Relaxed structures: amorphous SiO2/HfO2 with an oxide layer of 50% Gd and 50% Sn

Each slab has the added oxide between SiO2 below and HfO2 above. Learned potentials melted, quenched and relaxed it. DFT then relaxed only its middle, for up to 12 steps.

A slab (Gd4Hf24O110Si24Sn4), relaxed in r2SCAN:
166
Lattice="10.5 0 0 0 10.5 0 0 0 29" pbc="T T F"
O 4.412 6.795 5.074
O 7.144 5.593 5.175
O 6.762 8.245 5.213
O 9.366 8.758 5.222
O 7.743 0.365 5.407
O 1.712 7.989 5.404
O 1.966 5.513 5.61
Si 6.051 6.814 5.589
O 9.973 4.476 5.656
Si 2.872 6.86 5.794
Si 7.913 9.271 5.802
O 7.751 3.126 5.952
Si 8.308 4.665 5.979
Si 0.274 8.526 6.042
O 5.55 1.588 6.083
Si 7.18 1.645 6.283
Si 0.908 4.649 6.515
O 0.64 10.018 6.533
O 3.124 0.401 6.634
O 1.903 3.441 7.038
Si 4.538 0.977 7.201
O 5.881 6.712 7.2
O 10.245 7.582 7.241
O 8.402 5.485 7.376
O 3.268 7.054 7.372
Si 1.796 0.036 7.504
O 7.734 9.245 7.451
O 4.245 4.676 7.576
O 7.498 1.3 7.861
O 0.429 5.288 7.948
Si 4.544 6.226 7.958
Si 9.655 6.299 8.026
Si 3.195 3.532 8.05
O 5.365 10.351 8.052
O 4.045 2.17 8.159
O 1.057 1.199 8.398
Si 6.973 10.341 8.409
O 2.264 9.379 8.549
O 9.098 6.854 9.416
O 4.639 6.61 9.51
O 2.775 3.878 9.583
O 7.5 10.098 9.928
Si 0.546 1.066 9.957
Si 1.937 9.095 10.086
O 9.481 1.422 10.195
O 5.999 4.596 10.415
O 1.402 7.583 10.389
O 0.644 10.017 10.435
O 6.993 2.096 10.654
Si 5.544 6.109 10.745
Si 8.069 0.915 10.809
O 1.554 1.898 10.875
O 0.649 4.263 10.933
O 3.284 9.474 10.901
Si 2.094 3.437 10.998
O 6.714 7.157 11.043
Sn 8.534 7.832 11.031
O 8.406 4.246 11.124
Si 6.904 3.588 11.318
Si 9.828 4.632 11.734
O 9.911 6.321 11.83
Si 0.842 7.195 11.868
O 4.606 6.112 12.08
O 8.217 0.34 12.303
O 3.025 3.599 12.29
Si 3.838 9.682 12.416
O 5.444 9.868 12.397
O 1.921 6.195 12.511
O 0.455 8.463 12.747
O 6.312 3.488 12.794
Si 3.398 6.619 12.987
O 9.894 4.05 13.221
O 3.404 8.235 13.163
O 3.008 0.203 13.307
O 8.144 8.141 13.284
Sn 7.041 9.79 13.517
Gd 4.501 3.546 13.969
O 3.567 5.953 14.459
Gd 1.667 9.427 14.491
Si 9.562 4.33 14.772
Sn 9.484 7.782 14.858
O 8.793 5.764 15.007
O 10.044 9.842 14.96
O 0.909 7.233 15.209
O 7.035 0.165 15.278
O 5.877 4.944 15.343
O 5.362 8.485 15.322
O 8.678 3.114 15.418
O 0.446 4.329 15.587
O 4.816 1.788 15.714
Sn 5.022 6.631 15.932
O 3.136 4.005 16.103
Hf 1.84 5.598 16.087
Gd 9.104 0.992 16.229
O 3.061 10.027 16.303
Hf 5.202 10.27 16.343
O 8.519 8.213 16.509
Gd 7.371 4.303 16.892
O 3.286 6.926 16.93
Hf 4.042 2.728 17.311
O 6.191 6.357 17.685
O 0.368 0.956 17.767
O 7.717 2.061 17.778
O 6.289 9.19 17.905
Hf 2.446 0.031 18.139
O 1.153 5.809 18.062
O 4.569 0.617 18.162
O 5.295 3.987 18.156
Hf 7.8 7.614 18.2
O 1.147 8.94 18.297
O 2.429 2.129 18.388
O 8.754 5.777 18.444
Hf 2.474 7.314 18.795
O 3.554 9.024 19.243
O 9.523 3.406 19.467
Hf 0.621 2.119 19.571
Hf 5.599 5.546 19.631
O 8.95 8.308 19.593
Hf 7.878 2.089 19.71
Hf 10.451 5.393 19.68
O 3.788 6.136 19.651
Hf 5.469 9.452 19.7
O 9.441 0.729 19.938
Hf 10.478 9.42 19.886
O 6.371 7.513 20.131
O 1.542 0.366 20.289
O 6.661 0.458 20.333
O 6.823 3.885 20.326
O 1.292 3.973 20.303
O 1.074 7.278 20.323
O 0.117 2.156 21.963
O 5.363 2.158 21.987
O 0.116 5.655 21.963
O 5.362 5.657 21.986
O 0.116 9.155 21.963
O 5.362 9.156 21.987
O 2.645 2.149 22.172
O 7.89 2.159 22.17
O 2.644 5.651 22.169
O 7.889 5.656 22.171
O 2.645 9.152 22.172
O 7.888 9.157 22.173
Hf 1.53 3.901 22.448
Hf 1.53 7.402 22.448
Hf 1.531 0.401 22.451
Hf 6.775 0.407 22.468
Hf 6.775 3.906 22.469
Hf 6.775 7.405 22.468
Hf 4.11 2.15 23.57
Hf 9.367 2.156 23.551
Hf 4.109 5.651 23.568
Hf 9.367 5.655 23.55
Hf 4.111 9.15 23.57
Hf 9.366 9.155 23.55
O 0.158 0.405 23.918
O 5.405 0.404 23.942
O 0.161 3.902 23.919
O 5.406 3.904 23.944
O 0.16 7.406 23.917
O 5.406 7.402 23.943
O 2.962 0.4 23.991
O 8.219 0.408 23.985
O 2.963 3.901 23.986
O 8.221 3.908 23.987
O 2.962 7.4 23.986
O 8.22 7.405 23.985

A slab (Gd4Hf24O110Si24Sn4), relaxed in r2SCAN:
166
Lattice="10.5 0 0 0 10.5 0 0 0 29" pbc="T T F"
O 4.008 6.889 5.117
O 1.86 5.415 5.243
O 0.987 2.714 5.255
O 1.375 8.033 5.301
O 0.278 0.039 5.447
O 5.607 4.732 5.487
O 6.736 7.254 5.502
Si 2.464 6.873 5.713
O 9.162 8.438 5.655
O 5.872 1.86 5.838
Si 5.41 6.345 5.811
Si 0.933 4.253 5.876
O 9.908 4.815 5.982
Si 0.179 8.973 5.954
Si 1.073 1.298 6.106
O 6.916 9.828 6.1
O 2.594 0.757 6.327
Si 6.163 3.413 6.304
O 7.766 3.491 6.323
Si 7.649 8.38 6.292
Si 6.219 0.589 6.835
Si 8.824 4.387 7.122
O 2.664 7.051 7.333
O 1.383 4.031 7.406
O 5.21 6.527 7.409
O 4.829 0.07 7.531
O 0.527 1.597 7.636
O 0.377 8.959 7.552
Si 3.307 0.58 7.782
O 5.564 3.476 7.805
O 8.032 5.595 7.802
O 7.292 1.156 7.947
O 7.77 8.082 7.903
Si 3.836 6.4 8.26
O 3.392 2.081 8.405
Si 0.557 3.048 8.385
O 9.531 3.603 8.363
O 3.46 4.846 8.383
Si 4.21 3.451 8.669
O 2.446 10.055 8.745
Si 7.874 6.79 8.847
Si 1.088 9.229 8.948
Si 7.482 0.923 9.626
O 4.037 7.002 9.73
O 1.181 7.789 9.743
O 1.191 3.276 9.839
O 6.644 6.55 9.849
O 9.187 6.838 9.78
O 0.17 10.153 9.921
O 7.765 9.939 10.142
O 4.422 3.576 10.247
O 6.081 1.428 10.322
O 8.635 1.902 10.391
Si 0.017 7.081 10.634
Si 5.314 6.861 10.719
Si 1.064 4.08 11.243
O 0.534 5.645 11.197
O 4.035 0.26 11.479
Si 0.192 9.831 11.5
Si 5.307 1.241 11.722
O 5.062 5.486 11.724
O 5.502 8.101 11.662
O 10.027 8.299 11.714
Si 4.17 3.977 11.801
Si 9.276 2.031 11.883
O 2.532 4.131 11.945
O 10.497 3.132 12.036
O 1.687 9.672 12.007
Gd 7.435 8.979 12.087
O 9.87 0.505 12.287
O 4.923 2.66 12.423
Si 3.076 10.197 12.67
O 6.245 0.403 12.8
O 8.236 2.455 13.044
O 7.544 7.071 13.181
O 3.617 8.957 13.539
O 2.745 0.972 13.598
Sn 5.967 5.919 13.686
O 4.393 4.622 13.878
O 8.092 9.598 14.333
O 7.504 5.08 14.738
Sn 6.692 0.398 14.772
Sn 8.37 3.355 14.839
Gd 1.295 1.107 15.049
O 6.623 2.329 15.343
O 5.508 6.966 15.269
Gd 8.276 7.517 15.28
Sn 3.141 4.622 15.449
Hf 3.593 8.377 15.39
O 9.919 2.391 15.475
O 2.739 6.539 15.532
O 9.995 6.239 15.562
O 5.309 9.8 15.634
O 1.94 3.138 15.656
O 1.896 9.396 15.907
O 4.388 4.22 17.085
O 7.191 0.793 17.213
O 7.09 8.063 17.239
O 1.851 1.071 17.291
Hf 0.302 6.242 17.301
O 9.718 8.198 17.276
O 7.017 4.343 17.381
O 9.734 4.386 17.444
O 4.372 8.213 17.369
O 9.983 0.824 17.469
O 4.663 1.02 17.523
Gd 5.758 6.218 17.46
Hf 6.028 2.581 17.573
Hf 0.537 2.771 17.65
O 1.794 4.862 17.695
Hf 0.741 9.638 17.699
Hf 5.856 9.74 17.699
O 1.605 7.649 18.06
Hf 8.539 0.856 18.877
Hf 3.207 1.054 18.87
Hf 3.292 4.333 18.898
Hf 8.388 4.464 18.905
Hf 8.453 7.977 18.891
Hf 3.241 8.12 19.002
O 7.367 2.562 19.071
O 2.064 2.745 19.091
O 7.319 6.239 19.083
O 2.122 9.847 19.146
O 9.848 6.26 19.246
O 7.325 9.702 19.174
O 4.654 2.81 19.322
O 4.228 6.206 19.257
O 9.873 2.681 19.351
O 9.887 9.644 19.401
O 4.626 9.718 19.394
O 3.432 0.963 21.019
O 8.682 0.966 21.008
O 3.431 4.462 21.019
O 8.685 4.468 21.005
O 3.428 7.97 21.02
O 8.682 7.977 21.005
O 0.713 0.967 21.21
O 5.96 0.964 21.213
O 0.714 4.465 21.207
O 5.96 4.467 21.205
O 0.711 7.969 21.212
O 5.957 7.967 21.206
Hf 4.846 2.715 21.499
Hf 10.099 2.715 21.49
Hf 4.845 6.216 21.5
Hf 10.101 6.216 21.488
Hf 4.843 9.716 21.502
Hf 10.097 9.719 21.493
Hf 2.183 0.964 22.605
Hf 7.437 0.965 22.596
Hf 2.182 4.462 22.603
Hf 7.436 4.467 22.59
Hf 2.181 7.966 22.606
Hf 7.434 7.968 22.591
O 1.035 2.716 23.026
O 3.48 2.712 22.975
O 6.29 2.72 23.021
O 8.73 2.718 22.961
O 1.038 6.214 23.021
O 3.48 6.215 22.975
O 6.291 6.218 23.019
O 8.732 6.219 22.958
O 1.036 9.717 23.026
O 3.479 9.715 22.981
O 6.289 9.714 23.024
O 8.731 9.719 22.968

A slab (Gd4Hf24O110Si24Sn4), relaxed in r2SCAN:
166
Lattice="10.5 0 0 0 10.5 0 0 0 29" pbc="T T F"
O 3.939 5.173 5.2
O 6.318 6.711 5.177
O 1.421 1.264 5.431
O 8.316 8.392 5.356
O 9.181 1.003 5.497
O 1.202 4.577 5.496
O 3.978 0.631 5.632
O 0.269 9.429 5.632
O 8.992 4.563 5.694
O 10.44 6.802 5.703
O 5.67 9.144 5.664
O 6.534 1.057 5.856
Si 5.37 5.598 5.869
Si 6.825 8.054 5.939
Si 0.126 0.5 6.015
O 6.305 4.277 6.025
Si 2.709 4.539 6.088
Si 9.786 8.22 6.062
Si 10.389 5.257 6.176
Si 5.329 0.082 6.306
Si 2.78 1.459 6.3
O 3.137 3.019 6.385
Si 7.97 1.132 6.579
Si 7.769 4.099 6.684
O 8.038 2.604 7.214
O 4.993 6.322 7.27
O 2.613 5.385 7.472
O 0.086 0.824 7.627
O 7.034 8.044 7.568
O 9.595 8.329 7.678
O 8.042 10.459 7.691
O 2.591 0.856 7.801
O 10.423 5.112 7.811
O 5.168 0.045 7.929
O 7.86 4.992 8.033
Si 3.793 6.082 8.313
Si 8.206 8.943 8.256
Si 1.27 0.757 8.728
Si 9.235 4.966 8.903
O 4.279 4.689 9.183
O 3.655 7.266 9.358
Si 4.902 0.428 9.452
O 1.523 9.891 9.483
O 4.272 1.972 9.565
O 0.965 1.983 9.711
O 9.62 3.713 9.812
O 8.196 8.907 9.848
O 8.723 1.335 9.935
O 6.307 0.563 10.147
Si 4.011 3.443 10.104
O 8.891 6.051 10.106
O 4.137 9.724 10.178
Si 9.979 2.267 10.335
Si 3.799 8.214 10.712
Si 7.487 1.19 11.005
Si 1.479 9.638 11.102
O 10.38 9.621 11.239
O 2.29 8.243 11.319
Si 8.881 9.114 11.306
O 3.447 3.604 11.526
Si 8.499 6.204 11.733
O 7.061 2.457 11.838
O 4.862 7.759 11.809
O 10.155 1.958 11.894
O 2.123 0.277 11.993
O 7.986 10.386 11.961
O 8.946 7.734 12.094
O 6.895 6.267 12.196
O 9.114 5.052 12.646
Gd 2.682 2.078 13.001
Si 5.922 7.35 13.03
Si 10.066 1.137 13.303
Gd 7.742 3.651 13.626
O 6.698 8.672 13.584
O 9.855 10.074 13.772
O 8.718 1.712 14.026
O 0.8 1.862 14.026
O 5.128 6.57 14.203
Sn 7.595 10.347 14.279
O 6.117 1.054 14.675
O 3.543 2.087 14.858
O 6.076 3.958 15.06
O 0.144 6.888 15.253
O 8.863 3.78 15.841
Gd 10.399 8.948 15.831
Hf 5.111 2.291 15.912
Sn 10.216 5.218 16.001
Sn 5.653 5.718 15.97
Gd 0.085 1.96 16.098
O 7.372 6.823 16.098
O 8.486 10.358 16.07
O 1.312 0.095 16.227
O 1.187 3.88 16.184
O 4.301 4.018 16.873
O 4.516 6.429 17.54
O 4.07 1.484 17.603
O 6.703 1.938 17.586
O 1.347 8.611 17.71
Hf 2.561 3.723 17.848
O 9.239 8.742 17.823
Hf 2.461 0.072 17.887
O 1.533 1.978 17.913
O 6.76 5.207 17.859
O 9.406 5.485 17.854
O 1.756 5.593 17.95
O 6.713 8.947 17.888
O 3.858 9.026 17.944
O 9.265 1.874 17.951
Hf 7.787 7.185 18.027
Hf 7.884 0.103 18.081
Hf 7.902 3.556 18.19
Sn 2.755 7.295 18.246
Hf 5.18 1.839 19.325
Hf 5.298 5.382 19.338
O 1.094 0.074 19.416
Hf 10.498 8.818 19.412
Hf 5.291 8.95 19.371
O 6.375 0.239 19.517
Hf 0.118 1.935 19.465
O 1.105 3.722 19.537
Hf 0.168 5.508 19.481
O 6.383 3.538 19.579
O 3.821 3.74 19.605
O 6.403 7.111 19.554
O 9.07 0.053 19.783
O 9.085 3.645 19.817
O 9.131 7.116 19.829
O 1.206 7.213 19.802
O 3.838 0.225 19.857
O 3.915 7.088 19.885
O 4.99 1.89 21.478
O 10.239 1.889 21.476
O 4.99 5.395 21.478
O 10.24 5.398 21.474
O 4.99 8.896 21.477
O 10.241 8.896 21.475
O 2.462 1.899 21.671
O 7.712 1.9 21.671
O 2.463 5.398 21.672
O 7.711 5.399 21.67
O 2.462 8.898 21.671
O 7.714 8.897 21.671
Hf 3.578 0.148 21.961
Hf 8.828 0.149 21.959
Hf 3.577 3.649 21.964
Hf 8.825 3.65 21.96
Hf 3.577 7.15 21.961
Hf 8.828 7.148 21.959
Hf 0.992 1.895 23.06
Hf 6.242 1.896 23.062
Hf 0.991 5.397 23.06
Hf 6.242 5.397 23.062
Hf 0.992 8.897 23.06
Hf 6.244 8.897 23.061
O 4.95 0.149 23.433
O 10.199 0.148 23.432
O 4.949 3.647 23.435
O 10.199 3.65 23.43
O 10.198 7.15 23.432
O 4.949 7.151 23.434
O 2.139 0.148 23.484
O 7.391 0.147 23.484
O 2.14 3.647 23.488
O 7.39 3.649 23.488
O 2.14 7.147 23.485
O 7.391 7.146 23.486

A slab (Gd4Hf24O110Si24Sn4), relaxed in r2SCAN:
166
Lattice="10.5 0 0 0 10.5 0 0 0 29" pbc="T T F"
O 1.486 5.811 5.044
O 1.448 0.438 5.338
O 2.027 2.975 5.3
O 0.643 8.482 5.401
O 9.312 0.175 5.719
O 3.98 1.221 5.715
O 10.128 4.132 5.797
Si 1.259 4.335 5.757
O 6.756 0.891 5.881
Si 2.407 1.551 6.034
Si 1.515 7.2 5.953
O 5.111 9.277 5.962
Si 0.287 9.986 5.96
O 3.102 7.544 6.167
Si 5.26 0.381 6.286
Si 8.188 0.898 6.693
Si 4.492 8.036 6.845
O 8.543 2.497 7.02
O 7.865 5.227 6.974
O 5.612 6.841 7.04
Si 9.067 4.085 7.052
O 1.867 4.511 7.261
O 0.76 6.857 7.359
O 0.387 9.993 7.583
O 2.063 1.444 7.664
Si 6.961 6.324 7.839
O 5.217 0.581 7.887
O 8.077 10.421 8.038
Si 0.943 5.465 8.18
O 10.018 4.666 8.303
O 7.754 7.709 8.272
O 4.125 8.691 8.302
Si 0.948 0.635 8.584
O 10.154 1.558 9.023
Si 7.734 9.146 9.041
Si 4.861 9.972 8.995
O 6.585 5.445 9.155
O 6.249 9.445 9.627
O 8.369 3.46 9.704
O 1.49 5.885 9.68
O 1.404 0.111 10.041
O 3.907 0.047 10.108
Si 7.683 4.847 10.203
Si 9.332 2.251 10.275
O 8.743 6.05 10.419
O 8.637 8.79 10.356
O 2.438 8.288 10.489
Si 2.616 9.845 10.753
Si 1.55 6.983 10.897
O 8.201 1.288 11.029
Si 8.988 7.434 11.235
O 10.436 2.72 11.323
O 0.108 7.497 11.384
O 6.938 4.495 11.576
O 5.723 0.667 12.013
O 3.546 2.336 12.086
O 2.336 6.451 12.211
Si 7.254 1.143 12.336
O 2.986 10.252 12.312
Si 4.234 1.002 12.566
O 8.207 7.345 12.64
Gd 1.536 2.88 12.673
Si 7.394 4.075 13.062
O 7.079 2.5 13.223
O 7.953 0.085 13.348
O 8.996 4.318 13.33
Si 2.751 6.971 13.713
O 3.872 8.186 14.028
O 1.364 1.098 14.12
O 6.649 5.064 14.083
O 4.217 0.754 14.187
O 1.014 4.429 14.159
O 3.52 5.628 14.244
O 1.487 7.945 14.309
Sn 7.75 6.666 14.48
Sn 2.628 9.872 14.522
Si 9.98 4.457 14.654
Si 8.007 10.182 14.901
O 8.262 8.568 15.026
O 9.544 5.974 15.24
O 9.699 3.131 15.58
O 9.387 0.119 15.687
O 4.615 3.084 15.732
O 6.693 0.126 15.758
Sn 3.204 4.484 15.85
Sn 0.414 1.536 15.89
Gd 10.357 8.273 15.981
Hf 4.878 1.22 16.206
O 6.697 6.713 16.184
Gd 4.658 7.748 16.25
O 3.889 9.881 16.244
O 1.367 10.031 16.19
O 1.962 2.977 16.353
O 2.821 6.389 16.527
O 0.822 1.346 17.913
O 6.032 1.549 17.872
O 0.953 8.105 17.941
O 8.818 8.127 17.886
O 3.468 1.257 17.982
O 6.064 8.262 18.01
O 8.654 1.51 18.146
O 3.494 4.547 18.07
O 6.173 4.741 18.085
O 8.645 4.789 18.138
Gd 7.429 10.08 18.105
O 0.983 4.787 18.199
Hf 7.309 6.488 18.249
O 3.443 8.234 18.242
Hf 2.205 9.949 18.204
Hf 2.051 3.02 18.462
Hf 7.399 3.122 18.512
Hf 2.138 6.459 18.493
Hf 9.988 1.242 19.607
Hf 4.765 1.301 19.634
Hf 4.825 4.752 19.626
Hf 10.007 4.811 19.631
Hf 9.997 8.246 19.581
O 0.7 10.006 19.573
Hf 4.867 8.36 19.676
O 5.901 6.542 19.778
O 5.902 10.13 19.753
O 0.597 2.968 19.866
O 5.936 3.008 19.935
O 0.627 6.565 19.913
O 8.595 6.584 20.016
O 8.717 9.993 20.024
O 3.375 10.082 20.018
O 3.374 2.964 20.072
O 8.611 3.098 20.125
O 3.396 6.395 20.072
O 4.541 1.273 21.733
O 9.788 1.282 21.721
O 4.545 4.775 21.731
O 9.79 4.779 21.725
O 4.545 8.267 21.736
O 9.792 8.276 21.726
O 2.014 1.268 21.917
O 7.26 1.283 21.925
O 2.014 4.767 21.919
O 7.263 4.784 21.93
O 2.018 8.266 21.924
O 7.263 8.279 21.928
Hf 3.131 3.019 22.21
Hf 8.376 3.032 22.21
Hf 3.133 6.516 22.214
Hf 8.378 6.531 22.214
Hf 3.131 10.019 22.215
Hf 8.375 10.031 22.208
Hf 0.541 1.27 23.305
Hf 5.792 1.278 23.319
Hf 0.542 4.768 23.308
Hf 5.792 4.778 23.321
Hf 0.543 8.268 23.309
Hf 5.794 8.275 23.323
O 1.69 3.016 23.732
O 4.498 3.027 23.688
O 6.941 3.029 23.741
O 9.748 3.027 23.681
O 1.687 6.515 23.733
O 4.495 6.519 23.696
O 6.94 6.531 23.747
O 9.746 6.526 23.687
O 1.686 10.018 23.733
O 4.495 10.025 23.694
O 6.938 10.029 23.738
O 9.745 10.031 23.679

A slab (Gd4Hf24O110Si24Sn4), relaxed in r2SCAN:
166
Lattice="10.5 0 0 0 10.5 0 0 0 29" pbc="T T F"
O 3.78 10.468 5.022
O 1.109 0.936 5.101
O 9.047 0.356 5.312
O 6.567 9.819 5.281
O 8.426 7.992 5.439
Si 2.573 0.771 5.782
Si 8.095 9.594 5.813
Si 10.237 1.318 5.936
O 10.096 2.97 5.946
O 6.473 6.124 5.938
Si 5.128 10.182 5.947
O 3.135 2.263 6.12
O 8.878 5.301 6.185
Si 7.968 6.648 6.295
O 5.051 3.951 6.466
O 5.435 1.147 6.628
O 4.681 8.892 6.832
Si 4.541 2.48 6.917
Si 9.962 4.317 6.909
Si 5.628 5.337 7.089
O 0.673 5.413 7.188
O 2.347 10.496 7.218
O 8.275 9.634 7.426
O 10.433 0.871 7.491
O 2.32 7.533 7.607
O 4.578 6.407 7.696
Si 3.906 7.888 7.845
O 7.896 7.128 7.864
Si 0.96 6.769 8.082
O 10.276 7.886 8.07
Si 1.273 0.52 8.322
O 6.603 4.826 8.287
O 9.624 3.639 8.355
Si 8.754 8.41 8.378
O 4.354 2.448 8.523
O 1.803 1.905 8.974
O 4.039 8.627 9.273
O 1.097 9.851 9.416
Si 3.121 2.648 9.562
O 1.168 6.277 9.633
O 2.892 4.234 9.781
Si 6.828 4.907 9.916
O 8.436 8.766 9.895
Si 9.522 3.546 9.951
O 9.157 1.981 10.313
O 8.371 4.642 10.28
O 6.027 3.67 10.634
Si 2.215 5.473 10.585
O 6.368 6.284 10.695
O 0.323 3.877 10.838
O 3.424 6.604 10.833
Si 3.756 8.176 10.778
O 3.405 1.905 10.983
Si 1.076 9.63 11.014
O 10.443 8.535 11.456
Si 8.817 8.892 11.471
O 2.568 9.104 11.484
O 0.639 0.56 11.63
Si 9.622 1.214 11.672
O 5.088 8.41 11.669
O 8.629 10.445 11.907
Si 6.258 7.249 12.015
Si 6.1 3.335 12.218
O 2.011 5.188 12.174
O 7.698 8.002 12.249
O 6.433 1.748 12.597
Si 3.366 2.283 12.556
O 4.498 3.504 12.696
O 9.601 2.287 12.868
Sn 0.434 3.975 12.888
O 7.144 4.182 13.047
O 9.981 5.756 12.967
O 2.01 2.733 13.224
O 4.058 1.018 13.377
O 5.687 6.698 13.416
Gd 3.662 5.503 13.736
Si 5.655 1.012 13.848
Sn 0.238 7.194 14.023
O 9.63 8.765 14.01
O 2.221 7.531 14.076
Gd 3.784 9.12 14.126
O 5.971 9.952 14.061
Gd 8.171 2.989 14.528
O 10.238 3.819 14.845
O 6.086 1.875 15.143
O 5.201 4.439 15.14
Gd 7.786 8.973 15.059
O 2.337 5.031 15.318
O 4.231 7.213 15.614
O 3.093 10.215 15.721
Sn 5.856 6.107 16.004
O 0.388 6.733 15.965
O 7.533 7.06 16.283
O 7.555 3.85 16.46
Hf 0.82 4.387 16.461
Hf 2.322 7.001 16.535
O 8.129 10.437 16.476
Sn 5.585 3.154 16.729
O 0.935 2.764 17.479
O 5.116 5.098 17.6
Hf 3.279 10.317 17.64
O 4.472 1.73 17.682
O 9.864 5.15 17.821
O 1.963 5.58 17.81
O 2.149 8.554 17.751
O 4.841 9.147 17.774
O 9.903 8.706 18.004
Hf 8.781 7 18.228
O 9.189 1.78 18.317
Hf 8.503 3.664 18.39
Hf 8.541 10.333 18.403
O 6.6 3.043 18.659
O 7.467 8.399 18.792
O 1.74 0.277 18.99
O 7.52 5.508 19
O 6.822 0.302 19.381
Hf 0.62 2.006 19.374
Hf 0.832 8.822 19.485
Hf 5.696 8.939 19.507
Hf 5.381 1.728 19.609
Hf 5.634 5.236 19.572
Hf 0.907 5.367 19.639
O 1.722 3.571 19.865
O 4.916 7.05 19.923
O 4.337 0.023 19.998
O 9.669 3.65 20.032
O 9.755 6.954 19.953
O 1.77 7.125 19.96
O 9.875 10.434 20.018
O 4.596 3.579 20.096
O 0.467 1.806 21.665
O 5.72 1.807 21.671
O 0.47 5.303 21.663
O 5.719 5.308 21.672
O 0.469 8.804 21.665
O 5.722 8.803 21.67
O 3.194 1.809 21.867
O 8.44 1.808 21.859
O 3.192 5.31 21.866
O 8.442 5.31 21.858
O 3.192 8.811 21.867
O 8.444 8.807 21.859
Hf 9.557 0.059 22.147
Hf 9.556 3.558 22.145
Hf 9.558 7.058 22.146
Hf 4.308 0.059 22.159
Hf 4.308 3.561 22.156
Hf 4.306 7.061 22.157
Hf 1.721 1.808 23.252
Hf 6.974 1.806 23.253
Hf 1.72 5.306 23.252
Hf 6.975 5.308 23.253
Hf 1.719 8.807 23.253
Hf 6.976 8.805 23.253
O 0.428 0.058 23.62
O 5.682 0.057 23.628
O 0.427 3.559 23.619
O 5.68 3.561 23.628
O 0.426 7.058 23.62
O 5.68 7.063 23.627
O 2.868 0.059 23.682
O 8.123 0.057 23.675
O 2.868 3.559 23.68
O 8.121 3.558 23.672
O 2.866 7.059 23.68
O 8.123 7.057 23.676
